Relaxed crystal structures

InNbO3 (I41md), no spin, relaxed in HSE06:
{"group": "I4_1md", "cell": {"a": 7.499, "c": 10.642}, "sites": [["In", "8b", 0, 0.2683, 0], ["Nb", "8b", 0, 0.2514, 0.4665], ["O", "4a", 0, 0, 0.1355], ["O", "4a", 0, 0, 0.508], ["O", "16c", 0.1855, 0.1873, 0.3264]]}

InAsO3 (R3m), relaxed in HSE06:
{"group": "R3m", "cell": {"a": 5.802, "c": 8.028}, "sites": [["In", "3a", 0, 0, 0], ["As", "3a", 0, 0, 0.3535], ["O", "9b", 0.1885, 0.8115, 0.8903]]}

InAsO3 (Pnma), relaxed in HSE06:
{"group": "Pnma", "cell": {"a": 6.124, "b": 7.905, "c": 5.162}, "sites": [["In", "4b", 0, 0, 0.5], ["As", "4c", 0.0139, 0.25, 0.9786], ["O", "4c", 0.0623, 0.25, 0.3205], ["O", "8d", 0.1812, 0.0767, 0.867]]}
